Relaxed structures from a DFT study of the reaction Mg* + BF3(g) → [1 B in Mg's place, with 1 F adsorbed]* + MgF2(g) at a top Mg atom (originally bonded to 5 O) on bare MgO(100)

They can include metastable forms and reference structures, such as a clean host or a free molecule. Learned potentials proposed many of the starting structures, and made any amorphous part.

A slab (BFMg47O48), relaxed in r2SCAN+rVV10 with the first 32 atoms held:
97
Lattice="11.8655 0 0 0 11.8655 0 0 0 25" pbc="T T F"
O 1.464 1.476 6
O 4.431 1.476 6
O 7.397 1.476 6
O 10.364 1.476 6
Mg 2.948 2.96 6.04
Mg 5.915 2.96 6.04
Mg 8.881 2.96 6.04
Mg 11.847 2.96 6.04
O 1.464 4.442 6
O 4.431 4.442 6
O 7.397 4.442 6
O 10.364 4.442 6
Mg 2.948 5.926 6.04
Mg 5.915 5.926 6.04
Mg 8.881 5.926 6.04
Mg 11.847 5.926 6.04
O 1.464 7.408 6
O 4.431 7.408 6
O 7.397 7.408 6
O 10.364 7.408 6
Mg 2.948 8.892 6.04
Mg 5.915 8.892 6.04
Mg 8.881 8.892 6.04
Mg 11.847 8.892 6.04
O 1.464 10.375 6
O 4.431 10.375 6
O 7.397 10.375 6
O 10.364 10.375 6
Mg 2.948 11.859 6.04
Mg 5.915 11.859 6.04
Mg 8.881 11.859 6.04
Mg 11.847 11.859 6.04
O 5.914 2.939 8.033
O 11.847 0.003 8.14
Mg 1.481 1.491 8.135
Mg 4.482 1.52 8.097
Mg 7.346 1.52 8.098
Mg 10.347 1.491 8.135
O 11.847 2.948 8.134
Mg 1.472 4.457 8.123
Mg 10.357 4.457 8.122
O 2.925 5.944 8.1
O 5.914 5.922 8.129
O 8.904 5.944 8.1
O 11.847 5.933 8.112
Mg 1.463 7.407 8.107
Mg 4.434 7.376 8.129
Mg 7.394 7.376 8.129
Mg 10.365 7.407 8.107
O 2.94 8.904 8.116
O 5.914 8.896 8.124
O 8.889 8.904 8.116
O 11.847 8.902 8.115
Mg 4.416 10.349 8.094
Mg 7.413 10.349 8.094
Mg 1.458 10.37 8.117
Mg 10.371 10.37 8.116
O 5.914 11.835 8.123
O 2.975 0.012 8.16
O 8.854 0.012 8.161
O 2.961 2.936 8.158
O 8.867 2.936 8.158
Mg 4.469 4.415 8.179
Mg 7.359 4.414 8.179
Mg 5.915 11.609 10.117
Mg 11.847 2.988 10.21
Mg 2.964 3.094 10.235
Mg 8.865 3.094 10.235
O 1.427 4.457 10.236
O 10.402 4.457 10.236
O 4.296 4.552 10.218
O 7.533 4.552 10.218
Mg 11.847 5.933 10.195
Mg 2.933 5.968 10.195
Mg 8.896 5.968 10.195
O 1.452 7.425 10.234
O 4.415 7.435 10.237
O 7.413 7.435 10.237
O 10.376 7.425 10.234
Mg 5.914 8.785 10.198
Mg 2.942 8.868 10.195
Mg 8.887 8.867 10.195
Mg 11.847 8.883 10.197
O 1.453 10.372 10.245
O 4.401 10.365 10.245
O 7.428 10.365 10.244
O 10.377 10.372 10.245
Mg 2.894 11.793 10.207
Mg 8.936 11.791 10.207
Mg 11.848 11.861 10.213
O 1.528 1.477 10.279
O 10.299 1.477 10.279
Mg 5.915 5.753 10.251
O 4.706 1.476 10.352
O 7.119 1.476 10.352
B 5.912 2.003 10.81
F 5.911 2.762 11.911

A slab (BFMg47O48), relaxed in r2SCAN+rVV10 with the first 32 atoms held:
97
Lattice="11.8655 0 0 0 11.8655 0 0 0 25" pbc="T T F"
O 1.464 1.476 6
O 4.431 1.476 6
O 7.397 1.476 6
O 10.364 1.476 6
Mg 2.948 2.96 6.04
Mg 5.915 2.96 6.04
Mg 8.881 2.96 6.04
Mg 11.847 2.96 6.04
O 1.464 4.442 6
O 4.431 4.442 6
O 7.397 4.442 6
O 10.364 4.442 6
Mg 2.948 5.926 6.04
Mg 5.915 5.926 6.04
Mg 8.881 5.926 6.04
Mg 11.847 5.926 6.04
O 1.464 7.408 6
O 4.431 7.408 6
O 7.397 7.408 6
O 10.364 7.408 6
Mg 2.948 8.892 6.04
Mg 5.915 8.892 6.04
Mg 8.881 8.892 6.04
Mg 11.847 8.892 6.04
O 1.464 10.375 6
O 4.431 10.375 6
O 7.397 10.375 6
O 10.364 10.375 6
Mg 2.948 11.859 6.04
Mg 5.915 11.859 6.04
Mg 8.881 11.859 6.04
Mg 11.847 11.859 6.04
O 5.938 2.961 8.031
O 11.858 0.005 8.145
Mg 4.516 1.528 8.13
Mg 7.365 1.493 8.1
Mg 1.467 4.448 8.138
Mg 7.362 4.415 8.064
O 2.916 5.95 8.1
O 5.916 5.923 8.131
O 8.892 5.939 8.104
O 11.831 5.925 8.128
Mg 1.456 7.409 8.107
Mg 4.42 7.393 8.114
Mg 7.389 7.387 8.121
Mg 10.37 7.413 8.094
O 2.936 8.907 8.115
O 5.911 8.884 8.119
O 8.884 8.886 8.115
O 11.846 8.9 8.112
Mg 1.457 10.378 8.117
Mg 4.42 10.364 8.099
Mg 7.407 10.352 8.094
Mg 10.368 10.376 8.113
O 5.901 11.822 8.105
O 8.883 11.849 8.123
O 2.982 0.019 8.176
Mg 1.494 1.494 8.158
Mg 10.343 1.493 8.155
O 2.979 2.94 8.181
O 8.846 2.959 8.185
O 11.842 2.954 8.152
Mg 4.465 4.415 8.187
Mg 10.335 4.431 8.152
F 7.521 4.697 10.049
O 7.338 1.259 10.143
Mg 5.928 11.648 10.143
Mg 11.816 2.981 10.237
O 4.29 4.607 10.218
Mg 5.808 5.879 10.233
Mg 11.839 5.93 10.209
Mg 2.897 5.977 10.194
Mg 8.955 6.027 10.168
O 1.444 7.428 10.235
O 10.378 7.436 10.23
O 4.415 7.455 10.23
Mg 5.918 8.822 10.195
Mg 2.938 8.879 10.193
Mg 8.88 8.882 10.194
Mg 11.842 8.894 10.196
O 7.405 10.3 10.229
O 1.444 10.365 10.248
O 4.397 10.377 10.241
O 10.366 10.367 10.237
Mg 2.882 11.772 10.228
Mg 8.906 11.797 10.188
Mg 11.837 11.862 10.222
O 1.567 1.476 10.297
O 10.339 1.467 10.289
Mg 3.02 3.095 10.282
O 1.405 4.455 10.253
O 10.295 4.457 10.288
O 7.398 7.382 10.251
Mg 8.716 2.953 10.407
O 4.959 1.557 10.488
B 6.278 2.055 10.833
O 6.775 2.948 11.64

A slab (BFMg47O48), relaxed in r2SCAN+rVV10 with the first 32 atoms held:
97
Lattice="11.8655 0 0 0 11.8655 0 0 0 25" pbc="T T F"
O 1.464 1.476 6
O 4.431 1.476 6
O 7.397 1.476 6
O 10.364 1.476 6
Mg 2.948 2.96 6.04
Mg 5.915 2.96 6.04
Mg 8.881 2.96 6.04
Mg 11.847 2.96 6.04
O 1.464 4.442 6
O 4.431 4.442 6
O 7.397 4.442 6
O 10.364 4.442 6
Mg 2.948 5.926 6.04
Mg 5.915 5.926 6.04
Mg 8.881 5.926 6.04
Mg 11.847 5.926 6.04
O 1.464 7.408 6
O 4.431 7.408 6
O 7.397 7.408 6
O 10.364 7.408 6
Mg 2.948 8.892 6.04
Mg 5.915 8.892 6.04
Mg 8.881 8.892 6.04
Mg 11.847 8.892 6.04
O 1.464 10.375 6
O 4.431 10.375 6
O 7.397 10.375 6
O 10.364 10.375 6
Mg 2.948 11.859 6.04
Mg 5.915 11.859 6.04
Mg 8.881 11.859 6.04
Mg 11.847 11.859 6.04
Mg 7.478 1.389 8.043
Mg 7.464 4.522 8.032
O 5.921 0.012 8.112
Mg 1.473 1.475 8.127
Mg 10.37 1.472 8.124
O 2.973 2.962 8.113
O 8.858 2.954 8.079
O 11.852 2.969 8.106
Mg 1.46 4.439 8.132
O 2.917 5.949 8.1
O 5.918 5.921 8.114
O 8.876 5.926 8.141
O 11.817 5.918 8.132
Mg 1.453 7.409 8.117
Mg 4.414 7.42 8.125
Mg 7.378 7.421 8.139
Mg 10.373 7.415 8.116
O 2.941 8.89 8.11
O 5.925 8.895 8.133
O 8.871 8.885 8.143
O 11.837 8.887 8.119
Mg 1.462 10.37 8.106
Mg 4.424 10.375 8.126
Mg 10.36 10.385 8.138
O 2.932 11.835 8.094
O 8.883 11.849 8.144
O 11.853 11.839 8.1
Mg 4.387 1.443 8.199
Mg 10.351 4.397 8.15
Mg 4.377 4.482 8.195
Mg 7.402 10.388 8.165
O 5.971 3.022 8.322
B 6.621 2.996 9.615
O 7.12 1.788 10.007
O 10.462 1.452 10.128
O 7.179 4.178 10.095
Mg 5.818 0.062 10.225
O 4.301 1.356 10.217
O 1.458 1.469 10.221
Mg 0.028 2.931 10.189
O 1.401 4.448 10.234
O 4.283 4.569 10.223
Mg 2.879 5.947 10.217
Mg 5.783 5.885 10.207
Mg 11.839 5.915 10.214
Mg 8.943 5.972 10.197
O 1.442 7.416 10.241
O 4.416 7.441 10.227
O 10.363 7.405 10.244
Mg 2.943 8.896 10.196
Mg 5.888 8.904 10.223
Mg 8.883 8.893 10.218
Mg 11.855 8.89 10.209
O 1.459 10.361 10.228
O 4.424 10.352 10.226
Mg 2.907 11.835 10.211
Mg 0.016 11.858 10.178
Mg 3.057 2.949 10.253
O 10.264 4.413 10.309
O 7.391 7.323 10.267
O 10.385 10.345 10.273
O 7.398 10.426 10.278
Mg 8.998 11.807 10.488
Mg 8.99 2.741 10.567
F 8.677 1.238 11.924

A slab (BFMg47O48), relaxed in r2SCAN+rVV10 with the first 32 atoms held:
97
Lattice="11.8655 0 0 0 11.8655 0 0 0 25" pbc="T T F"
O 1.464 1.476 6
O 4.431 1.476 6
O 7.397 1.476 6
O 10.364 1.476 6
Mg 2.948 2.96 6.04
Mg 5.915 2.96 6.04
Mg 8.881 2.96 6.04
Mg 11.847 2.96 6.04
O 1.464 4.442 6
O 4.431 4.442 6
O 7.397 4.442 6
O 10.364 4.442 6
Mg 2.948 5.926 6.04
Mg 5.915 5.926 6.04
Mg 8.881 5.926 6.04
Mg 11.847 5.926 6.04
O 1.464 7.408 6
O 4.431 7.408 6
O 7.397 7.408 6
O 10.364 7.408 6
Mg 2.948 8.892 6.04
Mg 5.915 8.892 6.04
Mg 8.881 8.892 6.04
Mg 11.847 8.892 6.04
O 1.464 10.375 6
O 4.431 10.375 6
O 7.397 10.375 6
O 10.364 10.375 6
Mg 2.948 11.859 6.04
Mg 5.915 11.859 6.04
Mg 8.881 11.859 6.04
Mg 11.847 11.859 6.04
Mg 4.316 4.494 8.005
Mg 7.507 4.494 8.048
O 5.921 0.019 8.131
Mg 1.448 1.455 8.115
O 11.862 2.948 8.105
O 2.952 2.955 8.096
O 8.855 2.975 8.117
Mg 1.446 4.419 8.125
Mg 10.372 4.428 8.146
O 0.011 5.933 8.108
O 2.948 5.931 8.117
O 5.904 5.924 8.096
O 8.888 5.921 8.144
Mg 1.452 7.423 8.101
Mg 4.441 7.429 8.11
Mg 7.43 7.409 8.14
Mg 10.363 7.393 8.142
O 2.953 8.875 8.119
O 5.921 8.88 8.132
O 8.888 8.877 8.128
O 11.848 8.885 8.119
Mg 1.457 10.371 8.116
Mg 4.441 10.38 8.142
Mg 7.404 10.386 8.147
Mg 10.366 10.375 8.121
O 2.929 11.826 8.1
O 8.9 11.84 8.115
O 11.843 11.849 8.117
Mg 4.392 1.418 8.192
Mg 10.346 1.49 8.159
Mg 7.457 1.456 8.25
O 5.839 3.013 8.321
B 5.827 3.673 9.597
O 4.63 4.245 10.046
O 6.991 4.244 10
O 10.5 4.451 10.142
O 4.306 1.342 10.222
O 1.44 1.458 10.218
Mg 2.975 2.835 10.195
Mg 11.845 2.937 10.204
O 1.594 4.436 10.243
Mg 0.019 5.916 10.187
Mg 2.887 5.986 10.171
Mg 5.952 6.033 10.196
O 4.424 7.335 10.25
O 1.472 7.412 10.229
Mg 2.944 8.894 10.2
Mg 5.931 8.934 10.22
Mg 8.895 8.883 10.214
Mg 11.848 8.896 10.21
O 4.425 10.314 10.244
O 7.411 10.329 10.246
O 1.459 10.354 10.24
O 10.377 10.359 10.243
Mg 2.923 11.8 10.217
Mg 8.914 11.833 10.241
Mg 11.841 11.86 10.207
Mg 5.925 0.118 10.271
O 7.521 1.367 10.272
O 10.391 1.473 10.267
O 7.428 7.356 10.268
O 10.401 7.411 10.276
Mg 8.793 2.97 10.504
Mg 9.038 5.901 10.493
F 8.619 4.55 11.845
